Relaxed structures: P42/nmc ZrO2(001) on Fm-3m NaCl(100)

5 cells of ZrO2(001) on 4 of NaCl(100), with [2-10] along [011]; the film is strained by −2.4% and −2.4% in the plane and +1.2% along its normal. The learned potential PET-MAD placed the film on the substrate, for up to three pairs of terminations. DFT then relaxed up to 6 Å on each side of the interface, with the rest of the substrate held and the rest of the film rigid, and the same atoms of each slab alone.

The interface (28 Cl, 28 Na, 70 O and 35 Zr atoms), relaxed in r2SCAN+rVV10:
161
Lattice="7.8509 0 0 0 7.8509 0 0 0 50.4" pbc="T T F"
Cl 1.966 1.96 6.628
Cl 5.891 1.96 6.628
Cl 1.966 5.886 6.628
Cl 5.891 5.886 6.628
Na 0.003 3.925 6.734
Na 3.929 3.925 6.734
Na 0.003 7.85 6.734
Na 3.929 7.85 6.734
Na 1.974 1.968 9.441
Na 5.899 1.968 9.441
Na 1.974 5.893 9.441
Na 5.899 5.893 9.441
Cl 0.003 -0.001 9.473
Cl 3.928 -0.001 9.473
Cl 0.003 3.925 9.473
Cl 3.928 3.925 9.473
Na 0 0 12.24
Na 3.926 0 12.24
Cl 1.963 1.963 12.24
Cl 5.888 1.963 12.24
Na 0 3.926 12.24
Na 3.926 3.926 12.24
Cl 1.963 5.888 12.24
Cl 5.888 5.888 12.24
Cl 0 0 15.015
Cl 3.926 0 15.015
Na 1.963 1.963 15.015
Na 5.888 1.963 15.015
Cl 0 3.926 15.015
Cl 3.926 3.926 15.015
Na 1.963 5.888 15.015
Na 5.888 5.888 15.015
Na 0 0 17.791
Na 3.926 0 17.791
Cl 1.963 1.963 17.791
Cl 5.888 1.963 17.791
Na 0 3.926 17.791
Na 3.926 3.926 17.791
Cl 1.963 5.888 17.791
Cl 5.888 5.888 17.791
Na 5.894 1.972 20.493
Na 1.969 1.973 20.562
Cl 0.004 3.973 20.582
Cl 3.935 3.973 20.579
Na 1.969 5.899 20.626
Na 5.896 5.899 20.562
Cl 0.004 7.825 20.581
Cl 3.934 7.824 20.583
Cl 5.894 1.978 23.096
Cl 1.972 1.983 23.253
Na 7.83 0.02 23.41
Na 3.818 0.079 23.41
Na 0.135 3.889 23.405
Na 3.981 3.951 23.402
Cl 1.984 5.908 23.501
Cl 5.919 5.906 23.709
O 2.939 0.382 25.884
O 1.052 3.621 25.889
O 4.267 4.918 25.89
O 7.578 6.944 25.881
O 5.928 1.999 25.985
Zr 5.927 5.926 26.56
Zr 2.689 4.312 26.905
Zr 1.305 7.547 26.901
Zr 4.399 1.2 26.968
Zr 7.449 2.801 26.974
O 5.19 7.36 27.749
O 6.635 4.48 27.757
O 0.511 1.259 27.904
O 3.48 2.739 27.89
O 1.992 5.929 27.851
O 2.849 0.415 28.567
O 5.92 1.996 28.579
O 1.148 3.589 28.569
O 4.218 5.056 28.575
O 7.606 6.786 28.565
Zr 6.76 0.423 29.58
Zr 2.015 2.01 29.564
Zr 5.124 3.597 29.576
Zr 0.436 5.199 29.564
Zr 3.594 6.672 29.561
O 0.448 1.225 30.619
O 3.582 2.793 30.615
O 6.717 4.375 30.571
O 2.013 5.937 30.615
O 5.161 7.494 30.57
O 2.799 0.445 31.175
O 5.942 2.01 31.184
O 1.233 3.577 31.174
O 4.376 5.149 31.173
O 7.507 6.723 31.172
Zr 4.371 1.225 32.217
Zr 7.512 2.795 32.217
Zr 2.801 4.366 32.217
Zr 5.941 5.936 32.217
Zr 1.231 7.506 32.217
O 0.448 1.227 33.283
O 3.589 2.797 33.283
O 6.729 4.367 33.283
O 2.018 5.937 33.283
O 5.159 7.507 33.283
O 2.804 0.44 33.785
O 5.944 2.01 33.785
O 1.233 3.58 33.785
O 4.374 5.15 33.785
O 7.514 6.72 33.785
Zr 6.728 0.44 34.849
Zr 2.017 2.01 34.849
Zr 5.158 3.58 34.849
Zr 0.447 5.151 34.849
Zr 3.587 6.721 34.849
O 0.448 1.225 35.915
O 3.588 2.796 35.915
O 6.728 4.366 35.915
O 2.018 5.936 35.915
O 5.158 7.506 35.915
O 2.802 0.439 36.416
O 5.942 2.009 36.416
O 1.232 3.579 36.416
O 4.372 5.149 36.416
O 7.512 6.72 36.416
Zr 4.371 1.225 37.48
Zr 7.512 2.795 37.48
Zr 2.801 4.366 37.48
Zr 5.941 5.936 37.48
Zr 1.231 7.506 37.48
O 0.448 1.226 38.519
O 3.588 2.796 38.519
O 6.729 4.367 38.519
O 2.018 5.937 38.519
O 5.159 7.507 38.519
O 2.802 0.44 39.094
O 5.943 2.01 39.094
O 1.232 3.58 39.094
O 4.372 5.151 39.094
O 7.513 6.721 39.094
Zr 6.719 0.437 40.128
Zr 2.008 2.007 40.128
Zr 5.149 3.577 40.128
Zr 0.438 5.148 40.128
Zr 3.579 6.718 40.128
O 0.443 1.216 41.134
O 3.583 2.786 41.134
O 6.724 4.356 41.134
O 2.013 5.926 41.134
O 5.154 7.497 41.134
O 2.799 0.43 41.824
O 5.939 2 41.824
O 1.229 3.571 41.824
O 4.369 5.141 41.824
O 7.51 6.711 41.824
Zr 4.369 1.215 42.803
Zr 7.51 2.785 42.803
Zr 2.799 4.355 42.803
Zr 5.939 5.925 42.803
Zr 1.229 7.496 42.803
O 0.445 1.216 43.788
O 3.585 2.787 43.788
O 6.725 4.357 43.788
O 2.015 5.927 43.788
O 5.155 7.497 43.788

The strained slab of P42/nmc ZrO2(001) alone (70 O and 35 Zr atoms), relaxed in r2SCAN+rVV10:
105
Lattice="7.8509 0 0 0 7.8509 0 0 0 32" pbc="T T F"
O 2.809 0.45 7.066
O 5.949 2.02 7.066
O 1.238 3.591 7.066
O 4.379 5.161 7.066
O 7.519 6.731 7.066
Zr 4.379 1.235 8.043
Zr 7.519 2.805 8.043
Zr 2.809 4.375 8.043
Zr 5.949 5.945 8.043
Zr 1.238 7.515 8.043
O 0.455 1.235 9.021
O 3.595 2.805 9.021
O 6.735 4.375 9.021
O 2.025 5.946 9.021
O 5.165 7.516 9.021
O 2.81 0.45 9.713
O 5.95 2.02 9.713
O 1.24 3.591 9.713
O 4.38 5.161 9.713
O 7.521 6.731 9.713
Zr 6.735 0.45 10.721
Zr 2.025 2.02 10.721
Zr 5.165 3.59 10.721
Zr 0.455 5.16 10.722
Zr 3.595 6.731 10.721
O 0.454 1.236 11.756
O 3.595 2.806 11.756
O 6.735 4.376 11.756
O 2.024 5.946 11.756
O 5.165 7.516 11.756
O 2.809 0.451 12.325
O 5.95 2.021 12.325
O 1.239 3.591 12.325
O 4.38 5.161 12.325
O 7.52 6.732 12.325
Zr 4.379 1.237 13.368
Zr 7.519 2.807 13.368
Zr 2.809 4.377 13.368
Zr 5.949 5.947 13.368
Zr 1.239 7.517 13.368
O 0.456 1.238 14.434
O 3.596 2.808 14.434
O 6.737 4.378 14.434
O 2.026 5.949 14.434
O 5.166 7.519 14.434
O 2.811 0.451 14.936
O 5.952 2.021 14.936
O 1.241 3.591 14.936
O 4.381 5.162 14.936
O 7.522 6.732 14.936
Zr 6.735 0.451 16
Zr 2.025 2.022 16
Zr 5.165 3.592 16
Zr 0.455 5.162 16
Zr 3.595 6.732 16
O 0.455 1.237 17.066
O 3.596 2.807 17.066
O 6.736 4.377 17.066
O 2.026 5.947 17.066
O 5.166 7.518 17.066
O 2.809 0.45 17.567
O 5.95 2.02 17.567
O 1.239 3.591 17.567
O 4.379 5.161 17.567
O 7.52 6.731 17.567
Zr 4.379 1.237 18.631
Zr 7.519 2.807 18.631
Zr 2.809 4.377 18.631
Zr 5.949 5.947 18.631
Zr 1.239 7.517 18.631
O 0.456 1.238 19.67
O 3.596 2.808 19.67
O 6.736 4.378 19.67
O 2.026 5.948 19.67
O 5.166 7.519 19.67
O 2.81 0.451 20.245
O 5.95 2.022 20.245
O 1.24 3.592 20.245
O 4.38 5.162 20.245
O 7.52 6.732 20.245
Zr 6.726 0.449 21.279
Zr 2.016 2.019 21.279
Zr 5.156 3.589 21.279
Zr 0.446 5.159 21.279
Zr 3.586 6.729 21.279
O 0.451 1.227 22.285
O 3.591 2.797 22.285
O 6.731 4.367 22.285
O 2.021 5.938 22.285
O 5.161 7.508 22.285
O 2.807 0.442 22.975
O 5.947 2.012 22.975
O 1.237 3.582 22.975
O 4.377 5.152 22.975
O 7.517 6.722 22.975
Zr 4.377 1.226 23.953
Zr 7.517 2.796 23.953
Zr 2.807 4.367 23.953
Zr 5.947 5.937 23.953
Zr 1.236 7.507 23.953
O 0.452 1.228 24.939
O 3.593 2.798 24.939
O 6.733 4.368 24.939
O 2.022 5.938 24.939
O 5.163 7.509 24.939
